Relaxed structures from a DFT study of one In atom on free-standing pristine hexagonal bilayer SiO2

They can include metastable forms and reference structures, such as a clean host or a free molecule. Learned potentials proposed many of the starting structures, and made any amorphous part.

A slab (InO56Si28, net moment 1 μB), relaxed in r2SCAN+rVV10:
85
Lattice="13.1546 4.5569 0 -10.5236 9.1137 0 0 0 18" pbc="T T F"
O 1.297 2.249 6.06
O -1.336 2.312 6.06
O 3.926 2.311 6.065
O -5.225 4.558 6.061
O 0.035 4.556 6.064
O 5.299 4.557 6.062
O 10.558 4.557 6.059
O -6.598 6.803 6.064
O -1.336 6.803 6.062
O 3.927 6.803 6.062
O 9.189 6.803 6.064
O -3.967 6.87 6.062
O 1.295 6.867 6.061
O 6.557 6.869 6.062
O -7.855 9.114 6.06
O -2.593 9.114 6.062
O 2.667 9.114 6.065
O -3.966 11.36 6.061
O -1.335 11.426 6.065
O 1.295 11.358 6.06
O 3.927 11.423 6.06
Si 2.628 1.519 6.597
Si -0.001 3.036 6.596
Si 5.261 3.038 6.598
Si -5.263 6.077 6.598
Si -0.002 6.076 6.598
Si 5.261 6.076 6.598
Si 10.524 6.075 6.596
Si -7.896 7.596 6.596
Si -2.632 7.595 6.598
Si 2.63 7.594 6.598
Si 7.891 7.596 6.598
Si -2.632 10.633 6.598
Si 2.63 10.634 6.596
Si 0.001 12.153 6.596
O 2.628 1.518 8.21
O -0.001 3.035 8.21
O 5.263 3.039 8.21
O -5.262 6.076 8.21
O -0.001 6.077 8.21
O 5.261 6.076 8.21
O 10.524 6.074 8.21
O -7.896 7.597 8.21
O -2.632 7.595 8.21
O 2.629 7.593 8.21
O 7.89 7.597 8.21
O -2.633 10.632 8.21
O 2.63 10.635 8.21
O 0.002 12.153 8.21
Si 2.633 1.522 9.816
Si -0.002 3.041 9.816
Si 5.264 3.039 9.821
Si -5.261 6.076 9.821
Si -0.002 6.078 9.821
Si 5.261 6.076 9.822
Si 10.518 6.077 9.815
Si -7.891 7.594 9.816
Si -2.632 7.595 9.821
Si 2.629 7.591 9.821
Si 7.889 7.597 9.821
Si -2.633 10.631 9.821
Si 2.631 10.629 9.816
Si -0.003 12.15 9.816
O -1.334 2.306 10.375
O 1.327 2.301 10.375
O 3.944 2.286 10.357
O -5.255 4.558 10.36
O 0.002 4.558 10.357
O 5.274 4.558 10.36
O 10.498 4.557 10.376
O -6.58 6.831 10.357
O -3.951 6.842 10.36
O -1.321 6.83 10.36
O 1.309 6.842 10.36
O 3.939 6.824 10.359
O 6.569 6.847 10.359
O 9.201 6.83 10.356
O -7.861 9.115 10.375
O -2.625 9.113 10.36
O 2.637 9.112 10.356
O -3.95 11.385 10.36
O -1.319 11.395 10.357
O 1.3 11.364 10.376
O 3.958 11.372 10.375
In 13.151 4.555 11.941

A slab (InO56Si28, net moment 1 μB), relaxed in r2SCAN+rVV10:
85
Lattice="13.1546 4.5569 0 -10.5236 9.1137 0 0 0 18" pbc="T T F"
O -1.319 2.308 5.572
O 1.312 2.302 5.572
O 3.942 2.309 5.578
O 6.573 2.3 5.58
O -5.259 4.585 5.58
O 0.003 4.583 5.582
O 5.266 4.584 5.58
O 10.525 4.583 5.578
O -6.581 6.859 5.582
O -3.949 6.866 5.581
O -1.317 6.858 5.58
O 1.315 6.864 5.581
O 3.945 6.859 5.582
O 6.575 6.865 5.579
O 9.205 6.859 5.579
O -7.89 9.14 5.579
O -2.627 9.139 5.581
O 2.633 9.14 5.583
O -1.32 11.422 5.582
O 1.312 11.415 5.587
O 3.942 11.422 5.587
Si 2.628 1.546 6.11
Si -0.001 3.062 6.109
Si 5.261 3.064 6.116
Si -5.263 6.103 6.118
Si 0 6.103 6.117
Si 5.262 6.103 6.118
Si 10.523 6.102 6.11
Si -7.894 7.622 6.12
Si -2.631 7.621 6.118
Si 2.631 7.622 6.12
Si 7.892 7.623 6.116
Si -2.633 10.658 6.118
Si 2.629 10.658 6.124
Si -0.003 12.178 6.12
O 2.62 1.553 7.723
O -0.002 3.051 7.724
O 5.257 3.063 7.728
O -5.262 6.103 7.729
O 0 6.101 7.728
O 5.266 6.101 7.729
O 10.531 6.107 7.724
O -7.889 7.629 7.731
O -2.629 7.619 7.729
O 2.631 7.618 7.731
O 7.895 7.621 7.728
O -2.636 10.658 7.729
O 2.628 10.654 7.734
O -0.01 12.186 7.731
Si 2.632 1.542 9.332
Si -0.002 3.062 9.332
Si 5.259 3.065 9.339
Si -5.262 6.105 9.341
Si 0.002 6.101 9.34
Si 5.266 6.102 9.341
Si 10.518 6.097 9.332
Si -7.894 7.619 9.344
Si -2.628 7.619 9.341
Si 2.633 7.619 9.343
Si 7.893 7.626 9.339
Si -2.637 10.656 9.341
Si 2.628 10.657 9.348
Si -0.007 12.174 9.344
O -1.312 2.289 9.882
O 1.3 2.279 9.883
O 3.928 2.328 9.874
O 6.559 2.282 9.877
O -5.256 4.585 9.877
O 0.004 4.577 9.867
O 5.28 4.583 9.876
O 10.516 4.584 9.879
O -6.579 6.859 9.879
O -3.948 6.867 9.877
O -1.317 6.852 9.877
O 1.316 6.858 9.877
O 3.946 6.852 9.877
O 6.579 6.867 9.877
O 9.212 6.866 9.873
O -7.872 9.142 9.877
O -2.619 9.137 9.877
O 2.637 9.136 9.881
O -1.333 11.432 9.879
O 1.298 11.397 9.873
O 3.947 11.416 9.873
In -0.005 0.923 12.428

A slab (InO56Si28, net moment 1 μB), relaxed in r2SCAN+rVV10:
85
Lattice="13.1546 4.5569 0 -10.5236 9.1137 0 0 0 18" pbc="T T F"
O -1.338 2.309 6.834
O 1.335 2.322 6.836
O 6.58 2.284 6.848
O 10.475 4.554 6.835
O 1.318 6.83 6.849
O -7.858 9.118 6.835
O 7.885 9.114 6.848
O 1.299 11.358 6.834
O 3.972 11.353 6.836
O 3.951 2.282 6.863
O -0.015 4.563 6.862
O 5.266 4.559 6.85
O -6.566 6.845 6.863
O -3.937 6.821 6.851
O 3.944 6.83 6.85
O 6.572 6.84 6.851
O 9.202 6.839 6.862
O -1.309 6.852 6.851
O -2.65 9.112 6.85
O 2.631 9.108 6.861
O -1.315 11.378 6.861
Si 2.628 1.523 7.378
Si -0.005 3.039 7.378
Si 5.267 3.042 7.39
Si -5.256 6.073 7.39
Si -0.002 6.083 7.39
Si 5.261 6.076 7.389
Si 10.52 6.073 7.377
Si -7.891 7.599 7.378
Si -2.632 7.595 7.389
Si 2.631 7.588 7.39
Si 7.885 7.598 7.39
Si -2.637 10.629 7.389
Si 2.634 10.632 7.377
Si 0.001 12.148 7.377
In -0.001 0.001 9.002
O 2.608 1.511 9
O -0.005 3.017 9
O 5.271 3.044 9.001
O -5.253 6.07 9.001
O -0.001 6.088 9.001
O 5.261 6.076 9.001
O 10.54 6.062 9
O -7.913 7.611 9.001
O -2.632 7.595 9.001
O 2.63 7.585 9.001
O 7.882 7.601 9.001
O -2.641 10.628 9
O 2.633 10.653 9
O 0.019 12.159 8.999
Si 2.628 1.523 10.623
Si -0.005 3.039 10.622
Si 5.266 3.042 10.612
Si -5.256 6.073 10.612
Si -0.001 6.083 10.612
Si 5.261 6.076 10.613
Si 10.52 6.073 10.622
Si -7.891 7.599 10.623
Si -2.632 7.595 10.613
Si 2.631 7.588 10.612
Si 7.886 7.598 10.612
Si -2.638 10.629 10.611
Si 2.634 10.632 10.622
Si 0 12.148 10.621
O 3.948 2.286 11.139
O -0.01 4.563 11.139
O -6.569 6.841 11.139
O 9.2 6.834 11.139
O 2.634 9.108 11.139
O -1.317 11.382 11.139
O -1.34 2.312 11.165
O 1.333 2.319 11.165
O 6.577 2.281 11.153
O 5.268 4.559 11.152
O 10.479 4.553 11.163
O -3.938 6.824 11.152
O -1.31 6.849 11.152
O 1.317 6.833 11.153
O 3.944 6.829 11.152
O 6.571 6.841 11.152
O -7.854 9.118 11.166
O -2.646 9.112 11.151
O 7.889 9.114 11.154
O 1.297 11.356 11.164
O 3.971 11.356 11.164
